Relaxed structures from a DFT study of a free-standing (110) film of 8 cation layers cut from monoclinic (P21/c) HfO2; with 5 H2O taken up on each face per 38 Å² cell

They can include metastable forms, forms that only their symmetry keeps from distorting, and reference structures, such as a clean host or a free molecule. Many lattices were held, and may come from another functional. Learned potentials proposed many of the starting structures, and made any amorphous part.

A film (20 H, 16 Hf and 42 O atoms), relaxed in r2SCAN+rVV10:
78
Lattice="5.2489 0 0 -0.8223 7.2154 0 0 0 35.2" pbc="T T F"
H 4.273 1.704 7.009
O 3.727 0.993 7.355
H 2.917 1.414 7.709
H 4.4 0.263 8.763
O 1.584 1.809 8.77
H 0.327 4.731 8.946
H 1.165 2.664 9.024
H 0.968 1.11 9.077
H 3.547 5.505 9.543
O 4.017 7.083 9.552
O 0.743 4.28 9.687
H 2.335 4.413 9.679
O 3.339 4.526 9.69
H 2.611 1.963 10.184
H 1.458 6.051 10.478
O 3.16 2.112 10.995
O 1.755 6.615 11.207
O 0.448 1.998 11.317
Hf 4.628 3.773 11.308
Hf 4.525 0.345 11.526
O 4.485 5.742 11.916
O 1.123 4.108 12.465
Hf 1.903 2.236 12.826
O 3.708 3.347 13.126
Hf 1.014 6.035 13.097
O 3.26 0.509 13.273
O 0.641 0.553 13.32
O -0.302 5.477 14.741
O 2.325 5.568 14.681
O 1.837 2.723 14.813
Hf 4.545 0.052 14.944
Hf 3.643 3.831 15.116
O 4.47 2.01 15.506
O 1.078 0.322 16.102
Hf 1.096 5.704 16.467
Hf 1.02 2.29 16.652
O 2.883 6.846 16.769
O 2.427 3.992 16.915
O -0.202 4.06 16.861
O 2.314 1.838 18.289
O 4.944 1.77 18.343
O 1.036 6.199 18.436
Hf 3.721 3.539 18.553
Hf 3.645 0.126 18.737
O 3.663 5.508 19.102
O 0.271 3.82 19.698
Hf 1.099 1.999 20.089
Hf 0.197 5.778 20.261
O 2.905 3.106 20.391
O 2.416 0.262 20.523
O 5.043 0.353 20.463
O 1.482 5.321 21.931
O 4.101 5.277 21.884
O 1.034 2.483 22.078
Hf 2.905 7.011 22.108
Hf 2.839 3.594 22.378
O 3.619 1.722 22.74
O 0.257 0.088 23.287
Hf 0.217 5.484 23.678
Hf 0.114 2.057 23.896
O 4.294 3.831 23.888
O 2.165 6.429 23.998
O 1.582 3.717 24.209
H 2.462 6.993 24.728
H 2.13 3.867 25.02
O 1.404 1.304 25.513
H 2.408 1.417 25.525
O 4 1.551 25.517
H 1.196 0.325 25.661
O -0.097 5.963 25.652
H 3.772 4.721 26.127
H 3.577 3.167 26.179
H 4.417 1.102 26.259
O 3.157 4.021 26.434
H 0.34 5.566 26.44
H 1.82 4.41 27.493
O 1.009 4.829 27.847
H 0.464 4.117 28.191

A film (20 H, 16 Hf and 42 O atoms), relaxed in r2SCAN+rVV10:
78
Lattice="5.2489 0 0 -0.8223 7.2154 0 0 0 34.3" pbc="T T F"
H 0.844 6.539 7.017
O 0.155 5.927 7.298
H -0.44 6.482 7.861
H 1.663 2.351 8.02
O 1.88 1.451 8.295
H 0.563 4.789 8.415
H 3.972 0.494 8.531
H 1.032 1.106 8.651
O 4.698 0.081 9.018
H 3.492 5.271 9.034
O 0.802 4.216 9.195
H 1.832 4.211 9.275
O 3.321 4.357 9.314
H 2.635 1.904 9.768
H 1.594 5.997 10.032
O 3.15 2.067 10.598
O 0.457 1.995 10.849
Hf 4.595 3.758 10.838
O 1.796 6.594 10.761
Hf 4.526 0.357 11.107
O 4.528 5.762 11.387
O 1.115 4.107 12.017
Hf 1.89 2.247 12.373
Hf 1.014 6.028 12.637
O 3.699 3.367 12.668
O 3.261 0.503 12.832
O 0.637 0.551 12.868
O 2.321 5.566 14.233
O -0.307 5.479 14.281
O 1.842 2.72 14.369
Hf 4.541 0.051 14.501
Hf 3.64 3.832 14.663
O 4.474 2.014 15.05
O 1.073 0.321 15.656
Hf 1.094 5.705 16.013
Hf 1.019 2.293 16.201
O 2.877 6.852 16.319
O -0.204 4.063 16.408
O 2.426 3.996 16.466
O 2.311 1.84 17.838
O 4.94 1.772 17.896
O 1.038 6.199 17.984
Hf 3.717 3.542 18.102
Hf 3.643 0.13 18.29
O 3.664 5.515 18.647
O 0.263 3.822 19.253
Hf 1.097 2.004 19.641
Hf 0.196 5.784 19.803
O 2.894 3.116 19.935
O 5.044 0.356 20.023
O 2.416 0.27 20.071
O 4.1 5.284 21.436
O 1.475 5.332 21.471
O 1.038 2.468 21.636
Hf 2.901 7.023 21.667
Hf 2.847 3.588 21.931
O 3.622 1.728 22.287
O 0.209 0.073 22.917
Hf 0.211 5.479 23.197
Hf 0.142 2.077 23.466
O 4.28 3.841 23.455
O 2.12 6.456 23.543
O 1.587 3.768 23.706
H 2.322 7.053 24.272
H 2.102 3.931 24.536
O 1.415 1.478 24.989
H 2.905 1.624 25.029
O 3.935 1.62 25.109
H 1.245 0.564 25.27
O 0.041 5.755 25.286
H 3.707 4.728 25.652
H 0.766 5.341 25.772
H 4.173 1.046 25.889
O 2.86 4.382 26.008
H 3.078 3.481 26.281
H 4.354 6.569 26.441
O 3.755 7.121 27.003
H 3.068 6.507 27.283

A film (20 H, 16 Hf and 42 O atoms), relaxed in r2SCAN+rVV10:
78
Lattice="5.2489 0 0 -0.8223 7.2154 0 0 0 35.6" pbc="T T F"
H 4.554 3.381 7.018
O 4.855 3.168 7.904
H 1.379 1.995 8.484
H 4.165 3.532 8.524
O 1.851 1.292 8.95
H 0.625 4.209 9.037
H 4.144 0.354 9.118
H 1.1 0.737 9.272
H 3.655 5.299 9.679
O 3.945 7.152 9.725
O 3.481 4.347 9.86
O 0.917 4.407 9.945
H 1.928 4.271 9.965
H 2.611 1.903 10.404
H 1.489 6.098 10.649
O 3.141 2.082 11.225
O 1.767 6.614 11.42
O 0.446 2 11.507
Hf 4.611 3.757 11.538
Hf 4.518 0.346 11.736
O 4.499 5.745 12.092
O 1.126 4.104 12.681
Hf 1.893 2.229 13.025
O 3.701 3.351 13.33
Hf 1.013 6.032 13.298
O 3.258 0.503 13.488
O 0.636 0.551 13.523
O -0.307 5.475 14.942
O 2.321 5.563 14.89
O 1.843 2.715 15.022
Hf 4.54 0.049 15.152
Hf 3.638 3.829 15.327
O 4.473 2.011 15.708
O 1.072 0.318 16.312
Hf 1.092 5.703 16.673
Hf 1.019 2.289 16.855
O 2.877 6.848 16.975
O 2.425 3.991 17.123
O -0.205 4.059 17.067
O 2.312 1.836 18.496
O 4.942 1.768 18.552
O 1.037 6.195 18.644
Hf 3.718 3.538 18.764
Hf 3.644 0.124 18.946
O 3.664 5.509 19.307
O 0.265 3.817 19.91
Hf 1.099 1.998 20.291
Hf 0.197 5.778 20.467
O 2.895 3.112 20.598
O 2.416 0.264 20.729
O 5.044 0.352 20.676
O 1.479 5.324 22.13
O 4.102 5.276 22.096
O 1.035 2.477 22.289
Hf 2.902 7.011 22.321
Hf 2.844 3.598 22.594
O 3.61 1.722 22.94
O 0.238 0.082 23.526
Hf 0.219 5.481 23.883
Hf 0.126 2.07 24.08
O 4.291 3.827 24.112
O 2.148 6.428 24.199
O 1.595 3.746 24.394
H 2.426 6.945 24.968
H 2.126 3.924 25.215
O 3.82 1.416 25.675
H 2.809 1.553 25.655
O 1.258 1.48 25.756
H 1.082 0.528 25.94
O -0.032 5.896 25.893
H 3.629 5.095 26.344
H 0.583 5.47 26.503
H 4.112 1.607 26.584
O 2.889 4.528 26.669
H 0.577 2.313 27.078
H 3.38 3.824 27.116
O -0.111 2.688 27.692
H 0.218 2.547 28.582

A film (20 H, 16 Hf and 42 O atoms), relaxed in r2SCAN+rVV10:
78
Lattice="5.2489 0 0 -0.8223 7.2154 0 0 0 34.9" pbc="T T F"
H 4.606 3.54 6.977
O 4.872 3.238 7.848
H 1.417 1.994 8.437
H 4.18 3.579 8.478
O 1.859 1.291 8.93
H 0.633 4.213 9.016
H 4.129 0.355 9.099
H 1.091 0.755 9.244
H 3.663 5.312 9.657
O 3.946 7.165 9.699
O 3.491 4.358 9.833
H 1.936 4.279 9.945
O 0.926 4.414 9.925
H 2.615 1.912 10.382
H 1.492 6.107 10.626
O 3.146 2.093 11.202
O 1.772 6.624 11.395
O 0.451 2.009 11.483
Hf 4.617 3.767 11.513
Hf 4.522 0.356 11.713
O 4.504 5.755 12.066
O 1.13 4.114 12.659
Hf 1.898 2.239 13.003
O 3.706 3.361 13.305
Hf 1.017 6.042 13.274
O 3.263 0.513 13.464
O 0.64 0.561 13.499
O -0.303 5.485 14.919
O 2.325 5.573 14.866
O 1.847 2.723 14.999
Hf 4.544 0.059 15.129
Hf 3.642 3.838 15.303
O 4.477 2.02 15.684
O 1.075 0.327 16.289
Hf 1.096 5.713 16.647
Hf 1.022 2.299 16.833
O -0.201 4.068 17.043
O 2.879 6.859 16.951
O 2.429 4.001 17.098
O 2.313 1.846 18.472
O 4.943 1.778 18.53
O 1.04 6.205 18.618
Hf 3.72 3.547 18.738
Hf 3.645 0.136 18.923
O 3.666 5.52 19.281
O 0.264 3.827 19.889
Hf 1.099 2.009 20.275
Hf 0.197 5.79 20.437
O 2.896 3.121 20.57
O 2.418 0.275 20.704
O 5.046 0.361 20.658
O 1.476 5.337 22.107
O 4.101 5.289 22.07
O 1.039 2.473 22.271
Hf 2.902 7.028 22.302
Hf 2.848 3.593 22.566
O 3.623 1.733 22.923
O 0.209 0.078 23.553
Hf 0.212 5.484 23.833
Hf 0.143 2.082 24.101
O 4.281 3.846 24.09
O 2.12 6.462 24.178
O 1.588 3.773 24.342
H 2.323 7.058 24.908
H 2.104 3.936 25.172
O 1.417 1.483 25.624
H 2.907 1.629 25.664
O 3.936 1.624 25.745
H 1.246 0.569 25.905
O 0.041 5.761 25.922
H 3.709 4.734 26.289
H 0.766 5.347 26.409
H 4.175 1.051 26.525
O 2.861 4.387 26.645
H 3.079 3.487 26.918
H 4.356 6.575 27.08
O 3.758 7.128 27.643
H 3.071 6.514 27.923

A film (20 H, 16 Hf and 42 O atoms), relaxed in r2SCAN+rVV10:
78
Lattice="5.2489 0 0 -0.8223 7.2154 0 0 0 35.6" pbc="T T F"
H 4.562 3.395 7.011
O 4.868 3.191 7.897
H 1.389 1.998 8.48
H 4.175 3.548 8.518
O 1.856 1.293 8.948
H 0.632 4.218 9.033
H 4.143 0.355 9.116
H 1.102 0.742 9.269
H 3.661 5.305 9.676
O 3.949 7.156 9.722
O 0.923 4.413 9.943
O 3.487 4.352 9.856
H 1.934 4.276 9.963
H 2.615 1.906 10.401
H 1.492 6.103 10.645
O 3.146 2.087 11.222
O 1.771 6.62 11.416
O 0.45 2.004 11.502
Hf 4.616 3.762 11.533
Hf 4.522 0.351 11.733
O 4.502 5.749 12.088
O 1.131 4.109 12.676
Hf 1.897 2.233 13.021
O 3.706 3.354 13.325
Hf 1.016 6.036 13.293
O 3.262 0.508 13.484
O 0.639 0.556 13.518
O -0.303 5.479 14.937
O 2.325 5.567 14.884
O 1.846 2.72 15.016
Hf 4.544 0.053 15.147
Hf 3.642 3.834 15.322
O 4.476 2.014 15.704
O 1.077 0.322 16.305
Hf 1.096 5.707 16.666
Hf 1.022 2.293 16.849
O 2.882 6.851 16.969
O 2.429 3.995 17.117
O -0.201 4.063 17.06
O 2.315 1.839 18.488
O 4.945 1.772 18.545
O 1.04 6.199 18.636
Hf 3.722 3.541 18.756
Hf 3.648 0.127 18.939
O 3.667 5.512 19.3
O 0.269 3.82 19.901
Hf 1.102 2.001 20.283
Hf 0.2 5.781 20.459
O 2.898 3.114 20.589
O 2.419 0.267 20.721
O 5.047 0.355 20.668
O 1.482 5.326 22.121
O 4.105 5.278 22.087
O 1.037 2.48 22.28
Hf 2.905 7.013 22.312
Hf 2.847 3.601 22.584
O 3.613 1.725 22.929
O 0.242 0.085 23.517
Hf 0.222 5.483 23.872
Hf 0.128 2.072 24.071
O 4.293 3.83 24.103
O 2.151 6.429 24.19
O 1.598 3.748 24.383
H 2.429 6.947 24.96
H 2.128 3.928 25.205
H 2.81 1.558 25.642
O 3.821 1.421 25.662
O 1.257 1.483 25.749
H 1.083 0.53 25.93
O -0.029 5.896 25.883
H 3.638 5.095 26.335
H 0.595 5.478 26.49
H 4.112 1.616 26.572
O 2.887 4.54 26.657
H 0.57 2.295 27.082
H 3.359 3.836 27.121
O -0.122 2.657 27.701
H 0.188 2.468 28.589
